Relaxed structures from a DFT study of Sn at the coincidence interface of Mo(110) with TiN(001)

They can include metastable forms and reference structures, such as a clean host or a free molecule. Learned potentials proposed many of the starting structures, and made any amorphous part.

A periodic cell (Mo69N40SnTi40), relaxed in r2SCAN with the first 32 atoms held:
150
Lattice="8.1857 0 0 1.819 10.29 0 0 0 22.2019" pbc="T T T"
N 4.09 0.006 18.455
N 6.087 2.063 18.514
N 3.911 8.24 18.514
N 8.182 0.006 18.633
Ti 6.169 0.065 18.627
Ti 4.034 2.012 18.583
Ti 6.021 4.099 18.626
Ti 3.978 6.204 18.626
Ti 5.964 8.291 18.583
Ti 3.829 10.238 18.627
N 2.019 2.012 18.674
Ti 8.172 2.114 18.725
N 4.009 4.093 18.707
N 8.087 4.115 18.713
Ti 1.993 4.153 18.685
N 1.911 6.188 18.713
N 5.989 6.21 18.707
Ti 8.005 6.15 18.685
Ti 1.826 8.189 18.725
N 7.979 8.291 18.674
Mo 4.085 3.926 20.912
Mo 5.914 6.377 20.912
Mo 2.296 1.406 21.02
Mo 7.702 8.897 21.02
Mo 7.676 1.219 21.227
Mo 5.025 1.287 21.184
Mo 6.89 3.856 21.203
Mo 3.109 6.447 21.203
Mo 4.973 9.016 21.184
Mo 2.322 9.084 21.227
Mo 1.296 3.853 21.275
Mo 8.702 6.45 21.275
Mo 3.182 2.594 1.115
Mo 5.886 2.57 1.101
Mo 5.006 5.138 1.098
Mo 4.12 7.71 1.098
Mo 6.823 7.685 1.112
Mo 5.912 10.286 1.067
Mo 1.375 0.035 1.16
Mo 0.459 2.541 1.174
Mo 2.306 5.131 1.151
Mo 7.702 5.148 1.151
Mo 9.545 7.739 1.173
Mo 8.631 10.243 1.161
Mo 2.294 1.267 3.349
Mo 5.014 8.983 3.35
Mo 5.003 1.272 3.353
Mo 7.726 1.271 3.364
Mo 1.375 3.834 3.375
Mo 4.104 3.844 3.355
Mo 6.817 3.844 3.358
Mo 3.197 6.415 3.354
Mo 5.91 6.415 3.359
Mo 8.646 6.413 3.362
Mo 2.284 8.992 3.375
Mo 7.719 8.991 3.35
Mo 0.475 2.55 5.562
Mo 3.211 2.542 5.608
Mo 5.934 2.559 5.56
Mo 2.285 5.124 5.576
Mo 5.009 5.128 5.597
Mo 7.736 5.116 5.579
Mo 1.365 7.684 5.566
Mo 4.108 7.684 5.572
Mo 6.826 7.674 5.591
Mo 5.901 10.25 5.561
Mo 3.195 10.253 5.563
Mo 8.628 10.265 5.595
Mo 7.819 1.202 7.793
Mo 2.242 1.263 7.787
Mo 1.371 3.79 7.818
Mo 6.903 3.836 7.799
Mo 4.097 3.927 7.836
Mo 3.126 6.397 7.767
Mo 5.928 6.375 7.84
Mo 8.673 6.414 7.796
Mo 7.737 8.902 7.772
Mo 2.283 8.98 7.791
Mo 4.964 8.912 7.853
Sn 5.043 1.273 7.961
Mo 3.523 2.293 10.047
Mo 8.299 2.472 9.988
Mo 1.603 7.931 10.032
Mo 3.639 10.115 9.958
Mo 8.401 10.209 9.987
Mo 5.778 4.148 10.107
Mo 2.142 4.564 10.113
Mo 7.795 5.849 10.117
Mo 4.247 6.323 10.093
Mo 6.226 8.259 10.052
Ti 4.079 0.031 12.022
Ti 0.004 0.018 12.124
N 6.145 0.03 12.129
N 4.003 2.083 12.148
Ti 6.072 2.082 12.091
Ti 3.904 8.266 12.14
N 2.029 0.025 12.165
Ti 1.959 2.103 12.161
N 8.121 2.093 12.177
Ti 8.081 4.135 12.2
Ti 3.974 4.17 12.224
Ti 5.991 6.198 12.231
N 1.853 8.237 12.215
Ti 7.993 8.23 12.161
N 5.963 8.273 12.216
N 6.018 4.124 12.263
N 1.933 4.171 12.283
Ti 1.889 6.21 12.255
N 3.95 6.228 12.264
N 8.025 6.181 12.287
N 4.083 0.025 14.23
Ti 2.035 0.016 14.273
Ti 6.131 0.03 14.258
N 8.172 0.021 14.29
N 1.99 2.077 14.323
Ti 4.03 2.066 14.27
N 6.082 2.074 14.268
Ti 8.128 2.078 14.287
Ti 6.029 4.119 14.343
Ti 1.851 8.253 14.319
N 3.901 8.258 14.295
Ti 5.953 8.274 14.304
N 7.996 8.256 14.326
Ti 1.946 4.142 14.369
N 3.988 4.135 14.361
N 8.079 4.135 14.36
N 1.899 6.195 14.374
Ti 3.953 6.207 14.358
N 5.992 6.195 14.366
Ti 8.028 6.189 14.376
N 2.037 0.014 16.445
Ti 4.085 0.017 16.442
N 6.135 0.015 16.439
N 4.04 2.067 16.444
Ti 8.178 0.017 16.484
Ti 1.985 2.06 16.505
Ti 6.097 2.059 16.459
N 8.136 2.066 16.481
N 1.945 4.126 16.535
Ti 3.99 4.118 16.533
N 6.044 4.128 16.497
Ti 8.093 4.115 16.518
Ti 1.895 6.198 16.511
N 3.946 6.186 16.503
Ti 6.002 6.194 16.535
N 8.045 6.191 16.536
N 1.854 8.253 16.494
Ti 3.896 8.259 16.461
N 5.952 8.251 16.452
Ti 8.006 8.259 16.512

A periodic cell (Mo69N40SnTi40), relaxed in r2SCAN with the first 32 atoms held:
150
Lattice="8.1857 0 0 1.819 10.29 0 0 0 22.2019" pbc="T T T"
N 4.09 0.006 18.455
N 6.087 2.063 18.514
N 3.911 8.24 18.514
N 8.182 0.006 18.633
Ti 6.169 0.065 18.627
Ti 4.034 2.012 18.583
Ti 6.021 4.099 18.626
Ti 3.978 6.204 18.626
Ti 5.964 8.291 18.583
Ti 3.829 10.238 18.627
N 2.019 2.012 18.674
Ti 8.172 2.114 18.725
N 4.009 4.093 18.707
N 8.087 4.115 18.713
Ti 1.993 4.153 18.685
N 1.911 6.188 18.713
N 5.989 6.21 18.707
Ti 8.005 6.15 18.685
Ti 1.826 8.189 18.725
N 7.979 8.291 18.674
Mo 4.085 3.926 20.912
Mo 5.914 6.377 20.912
Mo 2.296 1.406 21.02
Mo 7.702 8.897 21.02
Mo 7.676 1.219 21.227
Mo 5.025 1.287 21.184
Mo 6.89 3.856 21.203
Mo 3.109 6.447 21.203
Mo 4.973 9.016 21.184
Mo 2.322 9.084 21.227
Mo 1.296 3.853 21.275
Mo 8.702 6.45 21.275
Mo 4.091 0.01 1.071
Mo 3.176 2.609 1.108
Mo 5.88 2.589 1.102
Mo 5.002 5.155 1.097
Mo 4.117 7.728 1.099
Mo 6.82 7.704 1.114
Mo 1.37 0.051 1.161
Mo 0.46 2.561 1.173
Mo 2.308 5.15 1.154
Mo 7.699 5.163 1.152
Mo 9.539 7.756 1.174
Mo 8.633 10.264 1.157
Mo 3.186 6.449 3.35
Mo 5.902 6.454 3.341
Mo 2.288 1.303 3.353
Mo 4.994 1.304 3.356
Mo 7.716 1.3 3.37
Mo 1.356 3.875 3.373
Mo 4.099 3.872 3.353
Mo 6.817 3.871 3.355
Mo 8.641 6.448 3.358
Mo 2.289 9.017 3.381
Mo 5.003 9.021 3.358
Mo 7.712 9.025 3.351
Mo 1.364 0.037 5.59
Mo 4.086 0.034 5.567
Mo 6.811 0.021 5.594
Mo 0.467 2.583 5.572
Mo 3.185 2.596 5.601
Mo 5.907 2.583 5.575
Mo 4.985 5.149 5.551
Mo 2.274 5.168 5.564
Mo 7.711 5.174 5.582
Mo 4.11 7.736 5.6
Mo 6.84 7.747 5.561
Mo 9.543 7.753 5.561
Mo 2.292 1.336 7.802
Mo 7.731 1.266 7.815
Mo 1.343 3.848 7.798
Mo 6.916 3.8 7.781
Mo 4.098 3.934 7.839
Mo 3.057 6.46 7.765
Mo 8.7 6.479 7.801
Mo 7.695 9.017 7.798
Mo 2.26 9.063 7.809
Mo 5.026 1.358 7.858
Sn 5.902 6.403 7.928
Mo 4.94 9.083 7.855
Mo 6.395 0.153 9.972
Mo 8.387 2.432 10.012
Mo 1.638 7.893 10.006
Mo 6.258 8.3 10.047
Mo 3.612 10.14 9.978
Mo 3.747 2.014 10.059
Mo 5.728 3.949 10.094
Mo 2.237 4.456 10.113
Mo 7.851 5.731 10.08
Mo 4.163 6.261 10.135
Ti 8.185 0.001 12.102
Ti 2 2.072 12.14
Ti 6.096 2.055 12.123
Ti 3.905 8.239 12.136
Ti 8.001 8.212 12.119
Ti 5.913 10.285 12.062
N 6.154 0.004 12.175
N 4.033 2.039 12.22
N 8.154 2.069 12.197
Ti 4.003 4.122 12.22
Ti 8.103 4.106 12.197
Ti 1.893 6.18 12.191
Ti 6.012 6.155 12.198
N 1.849 8.225 12.197
N 5.97 8.24 12.204
N 3.85 10.284 12.182
N 1.967 4.13 12.282
N 6.042 4.092 12.266
N 3.957 6.195 12.266
N 8.039 6.153 12.256
N 5.911 10.289 14.25
Ti 6.144 0.006 14.281
N 8.184 0 14.286
Ti 4.042 2.042 14.304
N 1.998 2.058 14.322
N 6.094 2.055 14.29
Ti 8.145 2.057 14.308
Ti 6.041 4.103 14.348
Ti 3.96 6.189 14.338
Ti 1.854 8.233 14.3
N 3.906 8.237 14.288
Ti 5.96 8.248 14.295
N 8.001 8.234 14.311
Ti 3.858 10.286 14.284
Ti 1.961 4.121 14.367
N 4 4.116 14.362
N 8.093 4.116 14.354
N 1.907 6.176 14.356
N 6 6.176 14.353
Ti 8.038 6.172 14.356
N 2.04 0.004 16.449
Ti 4.09 0.004 16.442
N 6.14 0.003 16.447
N 5.955 8.239 16.449
Ti 8.182 0.004 16.487
Ti 1.988 2.052 16.511
N 4.044 2.058 16.455
Ti 6.103 2.05 16.461
N 8.141 2.057 16.488
N 1.95 4.117 16.533
Ti 3.994 4.114 16.532
N 6.049 4.121 16.498
Ti 8.099 4.11 16.51
Ti 1.899 6.189 16.515
N 3.951 6.178 16.495
Ti 6.006 6.185 16.534
N 8.049 6.181 16.527
N 1.857 8.241 16.486
Ti 3.897 8.246 16.457
Ti 8.011 8.245 16.508

A periodic cell (Mo69N40SnTi40), relaxed in r2SCAN with the first 32 atoms held:
150
Lattice="8.1857 0 0 1.819 10.29 0 0 0 22.2019" pbc="T T T"
N 4.09 0.006 18.455
N 6.087 2.063 18.514
N 3.911 8.24 18.514
N 8.182 0.006 18.633
Ti 6.169 0.065 18.627
Ti 4.034 2.012 18.583
Ti 6.021 4.099 18.626
Ti 3.978 6.204 18.626
Ti 5.964 8.291 18.583
Ti 3.829 10.238 18.627
N 2.019 2.012 18.674
Ti 8.172 2.114 18.725
N 4.009 4.093 18.707
N 8.087 4.115 18.713
Ti 1.993 4.153 18.685
N 1.911 6.188 18.713
N 5.989 6.21 18.707
Ti 8.005 6.15 18.685
Ti 1.826 8.189 18.725
N 7.979 8.291 18.674
Mo 4.085 3.926 20.912
Mo 5.914 6.377 20.912
Mo 2.296 1.406 21.02
Mo 7.702 8.897 21.02
Mo 7.676 1.219 21.227
Mo 5.025 1.287 21.184
Mo 6.89 3.856 21.203
Mo 3.109 6.447 21.203
Mo 4.973 9.016 21.184
Mo 2.322 9.084 21.227
Mo 1.296 3.853 21.275
Mo 8.702 6.45 21.275
Mo 4.092 0.001 1.066
Mo 3.181 2.595 1.112
Mo 5.886 2.57 1.104
Mo 2.308 5.14 1.149
Mo 5 5.141 1.091
Mo 4.126 7.715 1.099
Mo 6.824 7.69 1.113
Mo 1.371 0.04 1.163
Mo 0.466 2.547 1.172
Mo 7.7 5.152 1.153
Mo 9.547 7.742 1.173
Mo 8.63 10.25 1.159
Mo 5.906 6.418 3.347
Mo 7.714 9.003 3.34
Mo 2.303 1.268 3.371
Mo 4.998 1.283 3.357
Mo 7.727 1.279 3.366
Mo 1.367 3.842 3.363
Mo 4.104 3.851 3.353
Mo 6.815 3.851 3.356
Mo 3.189 6.426 3.364
Mo 8.651 6.421 3.358
Mo 2.294 8.994 3.36
Mo 5.01 8.998 3.35
Mo 6.854 0.008 5.539
Mo 6.805 7.668 5.545
Mo 0.47 2.557 5.577
Mo 3.191 2.573 5.599
Mo 5.907 2.568 5.573
Mo 2.296 5.121 5.568
Mo 5.007 5.125 5.594
Mo 7.737 5.115 5.569
Mo 4.1 7.7 5.562
Mo 9.531 7.718 5.574
Mo 3.207 10.284 5.583
Mo 5.936 10.264 5.623
Mo 7.727 1.233 7.809
Mo 2.282 1.279 7.802
Mo 1.351 3.781 7.809
Mo 4.103 3.893 7.839
Mo 6.891 3.851 7.784
Mo 3.13 6.39 7.764
Mo 5.922 6.387 7.823
Mo 8.713 6.358 7.782
Mo 4.881 8.928 7.848
Mo 2.314 8.991 7.807
Mo 5.014 1.408 7.868
Sn 7.698 8.965 7.86
Mo 6.379 0.258 10.04
Mo 3.729 2.061 10.041
Mo 8.335 2.443 10.005
Mo 1.637 7.851 10.002
Mo 3.594 10.156 9.968
Mo 5.739 4.051 10.089
Mo 2.172 4.546 10.085
Mo 7.775 5.844 10.091
Mo 4.265 6.321 10.088
Mo 6.144 8.252 10.113
Ti 4.067 0.029 12.07
Ti 8.168 0.026 12.083
Ti 1.985 2.101 12.126
Ti 6.081 2.082 12.126
Ti 7.997 8.239 12.136
Ti 3.883 8.262 12.134
N 2.015 0.022 12.178
N 6.134 0.033 12.185
N 4.016 2.072 12.218
N 8.14 2.098 12.202
Ti 8.093 4.137 12.198
Ti 3.981 4.151 12.21
Ti 1.893 6.204 12.194
Ti 5.995 6.181 12.212
N 1.838 8.246 12.195
N 5.95 8.268 12.233
N 6.027 4.12 12.259
N 1.95 4.158 12.263
N 3.953 6.217 12.26
N 8.029 6.182 12.271
Ti 2.027 0.015 14.284
N 4.079 0.02 14.252
Ti 6.133 0.027 14.273
N 8.173 0.02 14.284
N 1.988 2.077 14.318
Ti 4.031 2.064 14.303
N 6.085 2.074 14.289
Ti 8.136 2.079 14.307
Ti 6.032 4.122 14.346
Ti 1.843 8.253 14.301
N 3.896 8.254 14.291
Ti 5.95 8.264 14.294
N 7.991 8.252 14.318
Ti 1.952 4.138 14.363
N 3.99 4.134 14.357
N 8.084 4.135 14.354
N 1.899 6.194 14.356
Ti 3.949 6.204 14.354
N 5.991 6.193 14.362
Ti 8.031 6.186 14.362
N 2.035 0.014 16.448
Ti 4.086 0.013 16.442
N 6.135 0.012 16.444
Ti 8.177 0.013 16.489
Ti 1.983 2.061 16.513
N 4.039 2.067 16.454
Ti 6.098 2.059 16.462
N 8.137 2.065 16.488
N 1.945 4.126 16.53
Ti 3.989 4.122 16.531
N 6.044 4.128 16.498
Ti 8.096 4.117 16.509
Ti 1.894 6.198 16.511
N 3.945 6.186 16.5
Ti 6.002 6.193 16.535
N 8.044 6.191 16.532
N 5.951 8.247 16.451
N 1.853 8.251 16.485
Ti 3.891 8.255 16.46
Ti 8.007 8.254 16.512

A periodic cell (Mo69N40SnTi40), relaxed in r2SCAN with the first 32 atoms held:
150
Lattice="8.1857 0 0 1.819 10.29 0 0 0 22.2019" pbc="T T T"
N 4.09 0.006 18.455
N 6.087 2.063 18.514
N 3.911 8.24 18.514
N 8.182 0.006 18.633
Ti 6.169 0.065 18.627
Ti 4.034 2.012 18.583
Ti 6.021 4.099 18.626
Ti 3.978 6.204 18.626
Ti 5.964 8.291 18.583
Ti 3.829 10.238 18.627
N 2.019 2.012 18.674
Ti 8.172 2.114 18.725
N 4.009 4.093 18.707
N 8.087 4.115 18.713
Ti 1.993 4.153 18.685
N 1.911 6.188 18.713
N 5.989 6.21 18.707
Ti 8.005 6.15 18.685
Ti 1.826 8.189 18.725
N 7.979 8.291 18.674
Mo 4.085 3.926 20.912
Mo 5.914 6.377 20.912
Mo 2.296 1.406 21.02
Mo 7.702 8.897 21.02
Mo 7.676 1.219 21.227
Mo 5.025 1.287 21.184
Mo 6.89 3.856 21.203
Mo 3.109 6.447 21.203
Mo 4.973 9.016 21.184
Mo 2.322 9.084 21.227
Mo 1.296 3.853 21.275
Mo 8.702 6.45 21.275
Mo 4.095 0.012 1.059
Mo 3.182 2.614 1.107
Mo 5.882 2.587 1.095
Mo 2.309 5.152 1.147
Mo 5.006 5.156 1.088
Mo 7.701 5.162 1.147
Mo 4.122 7.728 1.091
Mo 6.825 7.702 1.106
Mo 1.375 0.054 1.153
Mo 0.462 2.561 1.17
Mo 9.545 7.755 1.166
Mo 8.634 10.262 1.151
Mo 2.297 1.303 3.339
Mo 5.006 1.311 3.342
Mo 4.105 3.873 3.347
Mo 3.201 6.441 3.343
Mo 8.651 6.448 3.349
Mo 5.909 6.45 3.344
Mo 5.013 9.022 3.342
Mo 7.72 9.026 3.344
Mo 7.723 1.312 3.35
Mo 1.368 3.874 3.359
Mo 6.817 3.878 3.353
Mo 2.291 9.022 3.354
Mo 1.377 7.735 5.549
Mo 1.362 0.045 5.551
Mo 4.096 0.028 5.553
Mo 6.827 0.024 5.567
Mo 0.473 2.588 5.562
Mo 3.199 2.605 5.591
Mo 5.915 2.591 5.568
Mo 2.289 5.176 5.566
Mo 5.014 5.169 5.588
Mo 7.735 5.164 5.562
Mo 6.843 7.716 5.557
Mo 4.11 7.75 5.553
Mo 7.79 9.041 7.697
Mo 4.954 9.054 7.667
Mo 2.312 1.316 7.791
Mo 7.76 1.297 7.796
Mo 1.354 3.857 7.785
Mo 4.093 3.904 7.828
Mo 6.9 3.896 7.762
Mo 3.133 6.44 7.765
Mo 5.909 6.394 7.789
Mo 8.678 6.485 7.791
Mo 2.295 9.053 7.785
Mo 5.051 1.372 7.853
Mo 6.43 0.182 9.928
Sn 6.242 8.259 9.904
Mo 8.371 2.42 9.999
Mo 1.728 7.855 9.995
Mo 3.562 10.21 9.976
Mo 3.753 2.03 10.054
Mo 5.735 4.025 10.084
Mo 2.225 4.469 10.096
Mo 7.829 5.763 10.081
Mo 4.202 6.182 10.124
Ti 6.086 2.041 12.119
Ti 1.992 2.069 12.139
Ti 7.978 8.218 12.123
Ti 5.91 10.272 12.057
Ti 9.991 10.277 12.098
N 4.026 2.032 12.214
N 8.142 2.068 12.194
Ti 3.995 4.114 12.222
Ti 8.087 4.107 12.196
Ti 1.887 6.186 12.202
Ti 6.004 6.184 12.232
N 1.844 8.217 12.193
Ti 3.924 8.227 12.163
N 3.839 10.278 12.163
N 7.965 10.287 12.155
N 1.956 4.132 12.272
N 6.032 4.09 12.259
N 3.954 6.183 12.275
N 8.036 6.152 12.252
N 5.944 8.232 12.381
N 4.088 0.003 14.261
Ti 6.137 0.001 14.277
Ti 4.037 2.041 14.306
N 6.089 2.05 14.283
N 1.993 2.054 14.319
Ti 8.14 2.056 14.304
Ti 6.037 4.099 14.348
Ti 1.85 8.232 14.304
N 3.894 8.235 14.309
N 8.004 8.232 14.33
Ti 3.856 10.283 14.268
N 9.999 10.287 14.283
Ti 1.954 4.119 14.359
N 3.995 4.113 14.362
N 8.087 4.115 14.353
N 1.901 6.173 14.357
Ti 3.954 6.184 14.351
N 5.995 6.168 14.374
Ti 8.035 6.172 14.353
Ti 5.959 8.241 14.38
N 2.037 0.005 16.449
Ti 4.086 0.005 16.449
N 6.139 0.003 16.447
Ti 8.181 0.004 16.487
Ti 6.101 2.049 16.459
Ti 1.985 2.054 16.51
N 4.042 2.058 16.454
N 8.139 2.055 16.486
N 1.947 4.115 16.531
Ti 3.99 4.111 16.535
N 6.047 4.117 16.501
Ti 8.098 4.105 16.512
Ti 1.896 6.186 16.515
N 3.947 6.176 16.503
Ti 6.004 6.179 16.54
N 8.047 6.179 16.531
N 1.855 8.241 16.489
Ti 3.892 8.245 16.467
N 5.954 8.238 16.491
Ti 8.013 8.245 16.522

A periodic cell (Mo69N40SnTi40), relaxed in r2SCAN with the first 32 atoms held:
150
Lattice="8.1857 0 0 1.819 10.29 0 0 0 22.2019" pbc="T T T"
N 4.09 0.006 18.455
N 6.087 2.063 18.514
N 3.911 8.24 18.514
N 8.182 0.006 18.633
Ti 6.169 0.065 18.627
Ti 4.034 2.012 18.583
Ti 6.021 4.099 18.626
Ti 3.978 6.204 18.626
Ti 5.964 8.291 18.583
Ti 3.829 10.238 18.627
N 2.019 2.012 18.674
Ti 8.172 2.114 18.725
N 4.009 4.093 18.707
N 8.087 4.115 18.713
Ti 1.993 4.153 18.685
N 1.911 6.188 18.713
N 5.989 6.21 18.707
Ti 8.005 6.15 18.685
Ti 1.826 8.189 18.725
N 7.979 8.291 18.674
Mo 4.085 3.926 20.912
Mo 5.914 6.377 20.912
Mo 2.296 1.406 21.02
Mo 7.702 8.897 21.02
Mo 7.676 1.219 21.227
Mo 5.025 1.287 21.184
Mo 6.89 3.856 21.203
Mo 3.109 6.447 21.203
Mo 4.973 9.016 21.184
Mo 2.322 9.084 21.227
Mo 1.296 3.853 21.275
Mo 8.702 6.45 21.275
Mo 4.088 0.018 1.064
Mo 3.171 2.617 1.115
Mo 5.877 2.592 1.095
Mo 4.996 5.16 1.095
Mo 4.112 7.732 1.1
Mo 6.814 7.709 1.113
Mo 1.367 0.057 1.161
Mo 8.635 2.561 1.167
Mo 2.296 5.155 1.15
Mo 7.693 5.17 1.153
Mo 9.536 7.761 1.173
Mo 8.624 10.264 1.158
Mo 4.982 1.313 3.349
Mo 4.09 3.88 3.347
Mo 3.179 6.455 3.348
Mo 5.893 6.459 3.35
Mo 2.276 1.31 3.352
Mo 7.708 1.315 3.366
Mo 1.349 3.88 3.358
Mo 6.795 3.89 3.364
Mo 8.622 6.465 3.357
Mo 2.269 9.032 3.364
Mo 4.993 9.03 3.352
Mo 7.709 9.03 3.361
Mo 2.238 5.155 5.524
Mo 4.103 7.773 5.544
Mo 4.076 0.047 5.565
Mo 6.793 0.043 5.577
Mo 1.353 0.056 5.588
Mo 3.178 2.607 5.594
Mo 5.895 2.599 5.569
Mo 8.633 2.603 5.574
Mo 4.979 5.186 5.608
Mo 7.7 5.177 5.562
Mo 6.796 7.756 5.584
Mo 9.54 7.757 5.585
Mo 2.279 1.338 7.803
Mo 5.012 1.35 7.822
Mo 7.716 1.326 7.805
Mo 4.121 3.838 7.834
Mo 1.327 3.885 7.796
Mo 6.878 3.904 7.771
Mo 5.916 6.429 7.83
Sn 3.08 6.459 7.836
Mo 8.546 6.542 7.808
Mo 2.227 9.137 7.795
Mo 7.68 9.054 7.785
Mo 4.961 9.011 7.857
Mo 6.425 0.116 9.986
Mo 8.367 2.436 10.021
Mo 1.557 7.987 10.004
Mo 6.277 8.263 10.034
Mo 3.617 10.164 9.979
Mo 3.76 1.994 10.063
Mo 5.742 3.992 10.085
Mo 2.266 4.37 10.129
Mo 7.833 5.735 10.09
Mo 4.314 6.192 10.188
Ti 6.104 2.042 12.146
Ti 2.013 2.065 12.144
Ti 3.92 8.231 12.107
Ti 8.014 8.205 12.126
Ti 1.831 10.285 12.114
Ti 5.923 10.275 12.071
N 4.047 2.026 12.221
N 8.163 2.059 12.201
Ti 4.017 4.1 12.234
Ti 8.112 4.097 12.201
Ti 6.03 6.143 12.221
Ti 1.917 6.169 12.184
N 1.865 8.212 12.185
N 5.983 8.231 12.206
N 3.861 10.276 12.18
N 7.982 10.285 12.178
N 1.978 4.119 12.284
N 6.056 4.077 12.274
N 8.062 6.141 12.257
N 3.985 6.188 12.271
N 2.007 2.05 14.324
Ti 4.049 2.034 14.311
N 6.103 2.046 14.295
Ti 8.153 2.05 14.31
Ti 3.973 6.183 14.329
Ti 1.865 8.225 14.289
N 3.916 8.231 14.281
Ti 5.969 8.24 14.298
N 8.014 8.226 14.316
N 1.825 10.282 14.289
Ti 3.866 10.276 14.282
N 5.919 10.282 14.252
Ti 7.97 10.288 14.286
Ti 1.969 4.116 14.365
N 4.01 4.109 14.367
Ti 6.054 4.095 14.365
N 8.104 4.109 14.359
N 1.919 6.168 14.353
N 6.011 6.168 14.367
Ti 8.052 6.164 14.351
N 2.045 -0.001 16.447
Ti 4.092 -0.001 16.442
N 7.964 10.288 16.449
Ti 1.992 2.048 16.513
Ti 6.108 2.046 16.46
N 4.048 2.055 16.457
N 8.145 2.053 16.489
N 1.955 4.114 16.532
Ti 3.998 4.112 16.534
N 6.054 4.116 16.505
Ti 8.105 4.106 16.516
Ti 1.904 6.187 16.516
N 3.955 6.175 16.495
Ti 6.011 6.182 16.535
N 8.054 6.177 16.526
N 1.863 8.237 16.481
Ti 3.901 8.242 16.463
N 5.96 8.236 16.452
Ti 8.017 8.24 16.512
Ti 1.821 10.288 16.486

A periodic cell (Mo69N40SnTi40), relaxed in r2SCAN with the first 32 atoms held:
150
Lattice="8.1857 0 0 1.819 10.29 0 0 0 22.2019" pbc="T T T"
N 4.09 0.006 18.455
N 6.087 2.063 18.514
N 3.911 8.24 18.514
N 8.182 0.006 18.633
Ti 6.169 0.065 18.627
Ti 4.034 2.012 18.583
Ti 6.021 4.099 18.626
Ti 3.978 6.204 18.626
Ti 5.964 8.291 18.583
Ti 3.829 10.238 18.627
N 2.019 2.012 18.674
Ti 8.172 2.114 18.725
N 4.009 4.093 18.707
N 8.087 4.115 18.713
Ti 1.993 4.153 18.685
N 1.911 6.188 18.713
N 5.989 6.21 18.707
Ti 8.005 6.15 18.685
Ti 1.826 8.189 18.725
N 7.979 8.291 18.674
Mo 4.085 3.926 20.912
Mo 5.914 6.377 20.912
Mo 2.296 1.406 21.02
Mo 7.702 8.897 21.02
Mo 7.676 1.219 21.227
Mo 5.025 1.287 21.184
Mo 6.89 3.856 21.203
Mo 3.109 6.447 21.203
Mo 4.973 9.016 21.184
Mo 2.322 9.084 21.227
Mo 1.296 3.853 21.275
Mo 8.702 6.45 21.275
Mo 4.093 0.002 1.06
Mo 3.182 2.601 1.105
Mo 5.885 2.577 1.093
Mo 2.307 5.14 1.147
Mo 5.004 5.148 1.091
Mo 7.7 5.153 1.147
Mo 4.122 7.719 1.091
Mo 6.825 7.692 1.105
Mo 1.374 0.043 1.152
Mo 0.463 2.548 1.165
Mo 9.546 7.744 1.166
Mo 8.632 10.25 1.151
Mo 2.295 1.282 3.341
Mo 5.001 1.29 3.342
Mo 4.107 3.855 3.344
Mo 6.822 3.857 3.348
Mo 3.2 6.427 3.347
Mo 5.907 6.425 3.341
Mo 5.018 8.995 3.339
Mo 7.72 9.005 3.339
Mo 7.726 1.287 3.359
Mo 1.372 3.859 3.35
Mo 8.646 6.431 3.353
Mo 2.295 8.998 3.353
Mo 1.373 7.708 5.549
Mo 8.653 10.27 5.543
Mo 4.102 0.004 5.551
Mo 0.474 2.562 5.552
Mo 3.191 2.583 5.578
Mo 5.908 2.567 5.565
Mo 2.285 5.14 5.562
Mo 5.013 5.141 5.584
Mo 7.732 5.132 5.568
Mo 4.11 7.713 5.563
Mo 6.827 7.698 5.568
Mo 3.216 10.278 5.56
Mo 7.804 1.275 7.694
Mo 7.721 8.941 7.684
Mo 2.314 1.278 7.781
Mo 4.997 1.36 7.757
Mo 1.365 3.832 7.795
Mo 4.106 3.886 7.816
Mo 6.898 3.862 7.788
Mo 3.133 6.419 7.756
Mo 5.92 6.38 7.821
Mo 8.674 6.449 7.793
Mo 4.996 8.94 7.831
Mo 2.308 9.011 7.776
Sn 6.42 0.171 9.876
Mo 3.715 2.073 10.04
Mo 8.366 2.479 9.954
Mo 1.627 7.878 10.003
Mo 3.69 10.119 9.96
Mo 5.719 4.083 10.087
Mo 2.199 4.529 10.074
Mo 7.76 5.846 10.1
Mo 4.276 6.336 10.064
Mo 6.242 8.255 10.067
Ti 4.092 0.008 12.095
Ti 8.155 0.021 12.114
Ti 1.979 2.08 12.111
Ti 6.087 2.053 12.121
Ti 3.892 8.261 12.136
N 2.015 0.01 12.178
N 4.014 2.059 12.197
N 8.139 2.084 12.173
Ti 3.982 4.145 12.205
Ti 8.086 4.118 12.184
Ti 1.884 6.198 12.19
Ti 5.995 6.183 12.209
N 1.841 8.233 12.189
Ti 7.993 8.243 12.178
N 5.956 8.251 12.227
N 6.024 4.102 12.254
N 1.948 4.15 12.261
N 3.951 6.214 12.257
N 8.027 6.17 12.278
N 6.118 0.005 12.367
Ti 2.028 0.009 14.287
N 4.074 0.012 14.274
N 8.181 0.013 14.304
N 1.99 2.068 14.311
Ti 4.037 2.055 14.285
N 6.087 2.072 14.295
Ti 8.134 2.071 14.295
Ti 6.031 4.114 14.348
N 8.084 4.125 14.349
Ti 3.949 6.199 14.349
Ti 1.848 8.247 14.301
N 3.897 8.248 14.292
N 7.993 8.238 14.343
Ti 5.95 8.258 14.309
Ti 6.138 0.018 14.364
Ti 1.953 4.131 14.359
N 3.991 4.125 14.354
N 1.899 6.187 14.352
N 5.993 6.185 14.361
Ti 8.033 6.176 14.367
Ti 4.084 0.011 16.449
N 2.036 0.011 16.451
N 6.137 0.009 16.491
Ti 8.183 0.011 16.498
Ti 1.985 2.06 16.514
N 4.038 2.067 16.454
Ti 6.097 2.059 16.469
N 8.139 2.062 16.486
N 1.946 4.121 16.529
Ti 3.989 4.12 16.529
N 6.045 4.127 16.498
Ti 8.097 4.112 16.509
Ti 1.896 6.19 16.515
N 3.947 6.182 16.499
Ti 6.001 6.187 16.537
N 8.046 6.184 16.534
N 1.854 8.245 16.491
Ti 3.892 8.249 16.461
N 5.951 8.243 16.459
Ti 8.008 8.248 16.52
